Relaxed structures from a DFT study of Se on Si's site at the coherent twin boundary on (111) in SiC (F-43m)

They can include metastable forms and reference structures, such as a clean host or a free molecule. Learned potentials proposed many of the starting structures, and made any amorphous part.

A guest at one site (C168SeSi167), relaxed in r2SCAN:
336
Lattice="9.2414 -5.3355 0 0 10.671 0 0 0 35.2273" pbc="T T T"
C 4.623 -2.667 1.878
C 7.704 -2.667 1.878
C 0.002 0.001 1.878
C 3.083 0.001 1.878
C 6.163 0.001 1.878
C 1.543 2.669 1.878
C 4.623 2.669 1.878
C 7.704 2.669 1.878
C 0.002 5.336 1.878
C 3.083 5.336 1.878
C 6.163 5.336 1.878
C 1.543 8.004 1.878
Si 6.164 -3.556 2.504
Si 1.543 -0.888 2.504
Si 4.624 -0.888 2.504
Si 7.704 -0.888 2.504
Si 0.003 1.78 2.504
Si 3.083 1.78 2.504
Si 6.164 1.78 2.504
Si 1.543 4.447 2.504
Si 4.624 4.447 2.504
Si 7.704 4.447 2.504
Si 0.003 7.115 2.504
Si 3.083 7.115 2.504
C 6.165 -3.555 4.393
C 1.545 -0.887 4.393
C 4.625 -0.887 4.393
C 7.706 -0.887 4.393
C 0.005 1.781 4.393
C 3.085 1.781 4.393
C 6.166 1.781 4.393
C 1.545 4.448 4.393
C 4.625 4.448 4.393
C 7.706 4.448 4.393
C 0.005 7.116 4.393
C 3.085 7.116 4.393
Si 7.706 -4.444 5.018
Si 3.085 -1.776 5.019
Si 6.166 -1.776 5.019
Si 1.545 0.892 5.018
Si 4.626 0.892 5.019
Si 7.706 0.892 5.019
Si 0.005 3.559 5.019
Si 3.086 3.559 5.019
Si 6.166 3.559 5.019
Si 1.545 6.227 5.019
Si 4.626 6.227 5.019
Si 0.005 8.895 5.018
C 7.707 -4.443 6.907
C 3.087 -1.775 6.907
C 6.167 -1.775 6.907
C 1.547 0.893 6.907
C 4.628 0.893 6.907
C 7.708 0.892 6.907
C 0.007 3.561 6.907
C 3.087 3.561 6.907
C 6.167 3.56 6.907
C 1.547 6.228 6.907
C 4.627 6.228 6.907
C 0.006 8.896 6.907
Si 4.628 -2.664 7.538
Si 7.708 -2.664 7.538
Si 0.007 0.004 7.536
Si 3.088 0.004 7.537
Si 6.168 0.004 7.539
Si 1.548 2.672 7.537
Si 4.628 2.671 7.539
Si 7.708 2.671 7.538
Si 0.007 5.339 7.538
Si 3.088 5.339 7.539
Si 6.167 5.339 7.538
Si 1.547 8.006 7.538
C 4.63 -2.663 9.433
C 7.71 -2.662 9.432
C 0.009 0.005 9.431
C 3.091 0.005 9.431
C 6.17 0.005 9.433
C 1.55 2.674 9.431
C 4.63 2.672 9.433
C 7.71 2.672 9.433
C 0.009 5.341 9.433
C 3.09 5.341 9.433
C 6.169 5.34 9.433
C 1.55 8.008 9.432
Si 1.552 0.895 10.048
Si 7.709 -4.441 10.05
Si 3.091 -1.774 10.054
Si 6.17 -1.773 10.059
Si 4.631 0.894 10.059
Si 7.71 0.893 10.059
Si 0.009 3.563 10.054
Si 3.09 3.563 10.059
Si 6.169 3.561 10.056
Si 1.55 6.229 10.059
Si 4.629 6.23 10.059
Si 0.009 8.896 10.05
C 7.71 -4.441 11.947
C 3.092 -1.775 11.947
C 6.17 -1.774 11.946
C 1.553 0.896 11.942
C 4.63 0.894 11.946
C 7.711 0.893 11.947
C 0.009 3.565 11.947
C 3.09 3.562 11.946
C 6.167 3.56 11.949
C 1.549 6.23 11.946
C 4.629 6.23 11.947
C 0.009 8.897 11.947
Si 1.554 -0.884 12.528
Si 0.012 1.787 12.528
Si 7.705 4.448 12.532
Si 6.163 -3.549 12.575
Si 4.632 -0.882 12.574
Si 7.706 -0.884 12.574
Si 3.097 1.787 12.573
Si 6.17 1.778 12.575
Si 1.552 4.452 12.574
Si 4.625 4.454 12.575
Si 0.008 7.112 12.575
Si 3.088 7.115 12.574
C 1.6 -0.905 14.445
C 0.017 1.838 14.445
C 6.165 -3.553 14.463
C 4.629 -0.888 14.46
C 7.711 -0.888 14.459
C 3.094 1.786 14.46
C 6.166 1.778 14.46
C 7.648 4.415 14.452
C 1.546 4.452 14.46
C 4.623 4.45 14.46
C 0.006 7.115 14.463
C 3.087 7.121 14.459
Si 4.62 -2.661 15.099
Si 7.669 -2.642 15.111
Se 0.002 0.001 15.088
Si 3.131 0.028 15.11
Si 6.167 0 15.097
Si 7.701 2.62 15.113
Si 1.59 2.697 15.11
Si 4.634 2.675 15.098
Si 0.006 5.331 15.099
Si 3.084 5.34 15.097
Si 6.12 5.359 15.113
Si 1.547 7.962 15.111
C 4.62 -2.667 16.979
C 7.701 -2.666 16.981
C 3.085 0 16.98
C 6.162 -0.001 16.978
C 1.543 2.671 16.98
C 4.623 2.669 16.979
C 7.699 2.663 16.983
C 0.001 5.333 16.979
C 3.08 5.336 16.978
C 6.156 5.335 16.983
C 9.239 5.333 17.026
C 1.542 8.001 16.981
Si 3.083 -1.78 17.614
Si 6.153 -1.775 17.615
Si 1.58 0.911 17.623
Si 4.629 0.893 17.614
Si 7.7 0.878 17.616
Si 9.239 3.508 17.626
Si 0 3.56 17.614
Si 3.088 3.561 17.614
Si 6.156 3.554 17.615
Si 1.54 6.216 17.615
Si 4.611 6.228 17.616
Si 7.658 6.247 17.626
C 6.156 -1.782 19.495
C 9.237 -1.782 19.494
C 1.531 0.884 19.493
C 4.616 0.886 19.495
C 7.696 0.885 19.496
C 3.076 3.554 19.495
C 6.156 3.553 19.495
C 9.236 3.556 19.495
C 1.535 6.221 19.495
C 4.615 6.222 19.496
C 7.698 6.22 19.495
C 3.075 8.889 19.494
Si 9.236 -3.557 20.125
Si 4.615 -0.893 20.125
Si 7.696 -0.893 20.125
Si 3.079 1.777 20.124
Si 6.156 1.774 20.125
Si 9.236 1.769 20.126
Si 1.535 4.442 20.125
Si 4.615 4.443 20.125
Si 7.692 4.44 20.126
Si 3.075 7.11 20.125
Si 6.151 7.113 20.126
Si 1.538 9.776 20.125
C 9.234 -3.562 22.008
C 4.614 -0.894 22.009
C 7.694 -0.894 22.01
C 3.072 1.773 22.008
C 6.154 1.774 22.01
C 9.234 1.774 22.01
C 1.533 4.441 22.009
C 4.613 4.442 22.01
C 7.694 4.442 22.009
C 3.073 7.11 22.01
C 6.154 7.109 22.01
C 1.533 9.777 22.008
Si 7.694 -2.672 22.636
Si 3.074 -0.005 22.636
Si 6.154 -0.005 22.636
Si 9.234 -0.005 22.636
Si 1.533 2.663 22.636
Si 4.614 2.663 22.636
Si 7.694 2.663 22.636
Si 3.073 5.331 22.636
Si 6.153 5.331 22.636
Si 9.234 5.331 22.636
Si 1.533 7.998 22.636
Si 4.613 7.999 22.636
C 7.694 -2.673 24.523
C 3.073 -0.005 24.523
C 6.154 -0.005 24.523
C 9.234 -0.005 24.523
C 1.533 2.663 24.523
C 4.613 2.663 24.523
C 7.694 2.663 24.523
C 3.073 5.331 24.523
C 6.154 5.331 24.523
C 9.234 5.331 24.522
C 1.533 7.999 24.523
C 4.614 7.998 24.523
Si 6.154 -1.783 25.154
Si 9.234 -1.783 25.154
Si 1.533 0.885 25.154
Si 4.614 0.884 25.154
Si 7.694 0.885 25.154
Si 3.073 3.552 25.154
Si 6.154 3.552 25.154
Si 9.234 3.552 25.154
Si 1.533 6.22 25.154
Si 4.614 6.22 25.154
Si 7.694 6.22 25.154
Si 3.074 8.888 25.154
C 6.155 -1.783 27.048
C 9.236 -1.783 27.048
C 1.534 0.885 27.047
C 4.615 0.885 27.047
C 7.695 0.885 27.048
C 3.075 3.553 27.047
C 6.155 3.553 27.047
C 9.235 3.553 27.048
C 1.534 6.221 27.048
C 4.615 6.221 27.048
C 7.695 6.221 27.048
C 3.075 8.889 27.048
Si 7.696 -2.672 27.672
Si 3.075 -0.004 27.672
Si 6.155 -0.004 27.672
Si 9.236 -0.004 27.672
Si 1.535 2.664 27.672
Si 4.615 2.664 27.672
Si 7.696 2.664 27.672
Si 3.075 5.332 27.672
Si 6.155 5.332 27.672
Si 9.236 5.332 27.672
Si 1.535 7.999 27.672
Si 4.615 7.999 27.672
C 7.697 -2.671 29.56
C 3.077 -0.003 29.56
C 6.157 -0.003 29.56
C 9.238 -0.003 29.56
C 1.537 2.665 29.56
C 4.617 2.665 29.56
C 7.697 2.665 29.56
C 3.077 5.333 29.56
C 6.157 5.333 29.56
C 9.238 5.333 29.56
C 1.537 8.001 29.56
C 4.617 8 29.56
Si 9.238 -3.56 30.187
Si 4.617 -0.892 30.187
Si 7.698 -0.892 30.187
Si 3.077 1.776 30.187
Si 6.158 1.776 30.187
Si 9.238 1.776 30.187
Si 1.537 4.444 30.187
Si 4.617 4.444 30.187
Si 7.698 4.444 30.187
Si 3.077 7.111 30.187
Si 6.158 7.111 30.187
Si 1.537 9.779 30.187
C 9.24 -3.559 32.076
C 4.619 -0.891 32.075
C 7.699 -0.891 32.075
C 3.079 1.777 32.075
C 6.159 1.777 32.075
C 9.24 1.777 32.075
C 1.539 4.445 32.075
C 4.619 4.445 32.075
C 7.699 4.445 32.075
C 3.079 7.112 32.075
C 6.159 7.112 32.075
C 1.539 9.78 32.076
Si 6.16 -1.78 32.702
Si 9.24 -1.78 32.702
Si 1.539 0.888 32.702
Si 4.619 0.888 32.702
Si 7.7 0.888 32.702
Si 3.079 3.556 32.702
Si 6.16 3.556 32.702
Si 9.24 3.556 32.702
Si 1.539 6.223 32.702
Si 4.619 6.223 32.702
Si 7.7 6.223 32.702
Si 3.079 8.891 32.702
C 7.702 -4.447 34.59
C 3.081 -1.779 34.59
C 6.161 -1.779 34.59
C 1.541 0.889 34.59
C 4.621 0.889 34.59
C 7.702 0.889 34.59
C 0 3.557 34.59
C 3.081 3.557 34.59
C 6.161 3.557 34.59
C 1.541 6.224 34.59
C 4.621 6.224 34.59
C 0 8.892 34.59
Si 4.621 -2.668 35.217
Si 7.702 -2.668 35.217
Si 0.001 0 35.217
Si 3.081 0 35.217
Si 6.162 0 35.217
Si 1.541 2.668 35.217
Si 4.621 2.668 35.217
Si 7.702 2.668 35.217
Si 0.001 5.335 35.217
Si 3.081 5.335 35.217
Si 6.162 5.335 35.217
Si 1.541 8.003 35.217

A guest at one site (C168SeSi167), relaxed in r2SCAN:
336
Lattice="9.2414 -5.3355 0 0 10.671 0 0 0 35.2273" pbc="T T T"
Si 7.697 -2.625 0.009
Si 3.123 -0.023 0.012
Si 9.238 0.006 -0.002
Si 7.654 2.641 0.008
Si 1.541 2.717 0.012
Si 4.61 2.662 -0.003
Si 6.113 5.309 0.008
Si 1.575 7.979 0.009
Si 4.624 7.998 -0.002
C 4.624 -2.667 1.88
C 7.702 -2.665 1.882
C 0.006 0.004 1.928
C 3.088 0.002 1.884
C 6.164 0.001 1.879
C 1.545 2.674 1.884
C 4.621 2.668 1.88
C 7.701 2.667 1.881
C 0.002 5.339 1.88
C 3.082 5.338 1.879
C 6.159 5.337 1.881
C 1.543 8.003 1.882
Si 6.161 -3.554 2.513
Si 1.586 -0.91 2.526
Si 4.633 -0.891 2.515
Si 7.704 -0.879 2.514
Si 0.005 1.829 2.526
Si 3.087 1.783 2.514
Si 6.156 1.776 2.513
Si 4.615 4.444 2.513
Si 7.665 4.426 2.523
Si 1.544 4.459 2.515
Si 0.002 7.113 2.513
Si 3.091 7.112 2.514
C 6.168 -3.553 4.395
C 1.546 -0.883 4.397
C 4.629 -0.885 4.397
C 7.708 -0.885 4.396
C 0.008 1.781 4.397
C 3.088 1.783 4.396
C 6.168 1.783 4.396
C 1.547 4.452 4.397
C 4.627 4.451 4.396
C 7.712 4.453 4.394
C 0.007 7.119 4.395
C 3.088 7.118 4.396
Si 7.706 -4.439 5.025
Si 3.093 -1.776 5.026
Si 6.169 -1.774 5.025
Si 1.551 0.896 5.026
Si 4.628 0.893 5.025
Si 7.708 0.894 5.024
Si 0.008 3.567 5.026
Si 3.087 3.562 5.025
Si 6.165 3.56 5.024
Si 1.548 6.23 5.025
Si 4.628 6.229 5.024
Si 0.008 8.893 5.024
C 7.71 -4.441 6.908
C 3.088 -1.773 6.91
C 6.17 -1.773 6.91
C 1.549 0.894 6.909
C 4.629 0.895 6.91
C 7.71 0.895 6.91
C 0.008 3.562 6.91
C 3.089 3.562 6.91
C 6.171 3.563 6.908
C 1.549 6.23 6.91
C 4.629 6.23 6.91
C 0.009 8.898 6.908
Si 4.629 -2.663 7.542
Si 7.709 -2.662 7.542
Si 0.008 0.005 7.541
Si 3.089 0.006 7.542
Si 6.169 0.005 7.542
Si 1.549 2.673 7.542
Si 4.629 2.673 7.541
Si 7.71 2.673 7.541
Si 0.008 5.341 7.542
Si 3.089 5.341 7.542
Si 6.169 5.341 7.541
Si 1.549 8.008 7.542
C 4.628 -2.663 9.434
C 7.709 -2.663 9.434
C 0.008 0.005 9.434
C 3.088 0.005 9.434
C 6.169 0.005 9.434
C 1.548 2.673 9.434
C 4.629 2.673 9.434
C 7.709 2.673 9.434
C 0.008 5.34 9.434
C 3.088 5.341 9.434
C 6.169 5.341 9.434
C 1.548 8.008 9.434
Si 7.709 -4.442 10.06
Si 3.088 -1.774 10.06
Si 6.168 -1.774 10.06
Si 1.548 0.894 10.06
Si 4.628 0.894 10.06
Si 7.709 0.894 10.06
Si 0.008 3.562 10.06
Si 3.088 3.562 10.06
Si 6.169 3.562 10.06
Si 1.548 6.229 10.06
Si 4.628 6.23 10.06
Si 0.007 8.897 10.06
C 7.707 -4.443 11.947
C 3.086 -1.775 11.947
C 6.166 -1.775 11.947
C 1.546 0.893 11.947
C 4.626 0.893 11.947
C 7.707 0.893 11.947
C 0.005 3.561 11.947
C 3.086 3.561 11.947
C 6.166 3.561 11.947
C 1.546 6.228 11.947
C 4.626 6.228 11.947
C 0.005 8.896 11.947
Si 6.166 -3.554 12.574
Si 1.545 -0.886 12.575
Si 4.626 -0.886 12.574
Si 7.706 -0.886 12.574
Si 0.005 1.782 12.575
Si 3.086 1.782 12.574
Si 6.166 1.782 12.574
Si 1.545 4.45 12.574
Si 4.626 4.45 12.574
Si 7.706 4.45 12.575
Si 0.005 7.117 12.574
Si 3.086 7.117 12.574
C 6.164 -3.555 14.462
C 1.544 -0.887 14.462
C 4.624 -0.887 14.462
C 7.704 -0.887 14.462
C 0.003 1.781 14.462
C 3.084 1.781 14.462
C 6.164 1.781 14.462
C 1.544 4.449 14.462
C 4.624 4.449 14.462
C 7.704 4.449 14.462
C 0.003 7.116 14.462
C 3.084 7.116 14.462
Si 4.624 -2.666 15.089
Si 7.704 -2.666 15.089
Si 0.003 0.002 15.089
Si 3.083 0.002 15.089
Si 6.164 0.002 15.089
Si 1.543 2.67 15.089
Si 4.624 2.67 15.089
Si 7.704 2.67 15.089
Si 0.003 5.338 15.089
Si 3.083 5.338 15.089
Si 6.164 5.338 15.089
Si 1.543 8.005 15.089
C 4.622 -2.667 16.977
C 7.702 -2.667 16.977
C 0.001 0.001 16.977
C 3.082 0.001 16.977
C 6.162 0.001 16.977
C 1.541 2.669 16.977
C 4.622 2.669 16.977
C 7.702 2.669 16.977
C 0.001 5.337 16.977
C 3.082 5.337 16.977
C 6.162 5.337 16.977
C 1.541 8.004 16.977
Si 7.702 -4.445 17.604
Si 3.081 -1.778 17.604
Si 6.162 -1.778 17.604
Si 1.541 0.89 17.604
Si 4.621 0.89 17.604
Si 7.702 0.89 17.604
Si 0.001 3.558 17.604
Si 3.081 3.558 17.604
Si 6.162 3.558 17.604
Si 1.541 6.226 17.604
Si 4.621 6.226 17.604
Si 0.001 8.893 17.604
C 7.7 -4.446 19.492
C 3.079 -1.779 19.492
C 6.16 -1.779 19.492
C 9.24 -1.779 19.492
C 1.539 0.889 19.492
C 4.62 0.889 19.492
C 7.7 0.889 19.492
C 3.079 3.557 19.492
C 6.16 3.557 19.492
C 9.24 3.557 19.492
C 1.539 6.225 19.492
C 4.62 6.225 19.492
Si 9.24 -3.557 20.119
Si 4.619 -0.89 20.119
Si 7.7 -0.89 20.119
Si 3.079 1.778 20.119
Si 6.159 1.778 20.119
Si 9.24 1.778 20.119
Si 1.539 4.446 20.119
Si 4.619 4.446 20.119
Si 7.7 4.446 20.119
Si 3.079 7.114 20.119
Si 6.16 7.114 20.119
Si 1.539 9.782 20.119
C 9.238 -3.558 22.007
C 4.617 -0.891 22.007
C 7.698 -0.891 22.007
C 3.077 1.777 22.007
C 6.158 1.777 22.007
C 9.238 1.777 22.007
C 1.537 4.445 22.007
C 4.617 4.445 22.007
C 7.698 4.445 22.007
C 3.077 7.113 22.007
C 6.158 7.113 22.007
C 1.537 9.78 22.007
Si 7.698 -2.669 22.633
Si 3.077 -0.001 22.633
Si 6.157 -0.001 22.633
Si 9.238 -0.002 22.633
Si 1.537 2.666 22.633
Si 4.617 2.666 22.633
Si 7.698 2.666 22.633
Si 3.077 5.334 22.633
Si 6.157 5.334 22.633
Si 9.238 5.334 22.633
Si 1.537 8.002 22.633
Si 4.617 8.002 22.633
C 7.696 -2.67 24.52
C 3.075 -0.003 24.521
C 6.155 -0.003 24.52
C 9.236 -0.003 24.52
C 1.535 2.665 24.521
C 4.615 2.665 24.52
C 7.696 2.665 24.52
C 3.075 5.333 24.52
C 6.155 5.333 24.52
C 9.236 5.333 24.52
C 1.535 8.001 24.52
C 4.615 8.001 24.52
Si 6.155 -1.781 25.153
Si 9.236 -1.781 25.153
Si 1.535 0.887 25.152
Si 4.615 0.887 25.153
Si 7.695 0.886 25.152
Si 3.075 3.554 25.153
Si 6.155 3.554 25.152
Si 9.236 3.554 25.152
Si 1.534 6.222 25.153
Si 4.615 6.222 25.152
Si 7.695 6.222 25.152
Si 3.075 8.89 25.153
C 6.153 -1.782 27.045
C 9.234 -1.782 27.046
C 1.533 0.886 27.045
C 4.613 0.885 27.046
C 7.693 0.885 27.045
C 3.073 3.553 27.046
C 6.153 3.553 27.045
C 9.234 3.553 27.045
C 1.532 6.221 27.045
C 4.612 6.221 27.045
C 7.693 6.221 27.045
C 3.073 8.889 27.046
Si 7.693 -2.671 27.67
Si 3.073 -0.004 27.671
Si 6.153 -0.004 27.672
Si 9.233 -0.004 27.671
Si 1.533 2.664 27.671
Si 4.613 2.664 27.671
Si 7.693 2.663 27.67
Si 3.072 5.332 27.672
Si 6.152 5.332 27.67
Si 9.233 5.332 27.668
Si 1.533 7.999 27.67
Si 4.613 7.999 27.671
C 7.692 -2.672 29.558
C 3.073 -0.004 29.559
C 6.152 -0.005 29.559
C 9.233 -0.005 29.559
C 1.532 2.664 29.559
C 4.612 2.663 29.56
C 7.692 2.662 29.557
C 3.071 5.331 29.559
C 6.151 5.331 29.557
C 9.232 5.331 29.557
C 1.532 7.998 29.558
C 4.612 7.999 29.559
Si 9.233 -3.56 30.177
Si 4.613 -0.894 30.186
Si 7.692 -0.893 30.186
Si 3.073 1.775 30.183
Si 6.152 1.773 30.186
Si 9.233 1.773 30.181
Si 1.532 4.443 30.186
Si 4.611 4.442 30.186
Si 7.69 4.44 30.175
Si 3.072 7.109 30.186
Si 6.151 7.11 30.181
Si 1.533 9.777 30.177
C 9.234 -3.56 32.075
C 4.613 -0.894 32.075
C 7.694 -0.893 32.075
C 3.076 1.776 32.078
C 6.153 1.774 32.074
C 9.233 1.771 32.075
C 1.532 4.443 32.075
C 4.612 4.442 32.074
C 7.69 4.44 32.071
C 3.073 7.111 32.075
C 6.15 7.111 32.075
C 1.533 9.777 32.075
Si 6.155 -1.779 32.699
Si 9.235 -1.775 32.7
Si 1.538 0.888 32.657
Si 4.617 0.883 32.701
Si 7.691 0.884 32.7
Si 6.146 3.549 32.699
Si 9.231 3.55 32.653
Si 3.073 3.558 32.701
Si 1.536 6.221 32.699
Si 4.611 6.219 32.7
Si 7.69 6.22 32.653
Si 3.079 8.886 32.7
C 6.157 -1.784 34.587
C 9.238 -1.778 34.591
C 1.592 0.92 34.58
C 4.62 0.887 34.589
C 7.697 0.885 34.588
C 9.228 3.501 34.573
C 3.077 3.558 34.589
C 6.15 3.551 34.589
C 1.532 6.225 34.587
C 4.615 6.224 34.588
C 7.645 6.242 34.573
C 3.079 8.89 34.591
Se 9.24 -5.336 35.215
Si 6.16 -0.003 35.223
Si 3.077 5.337 35.223
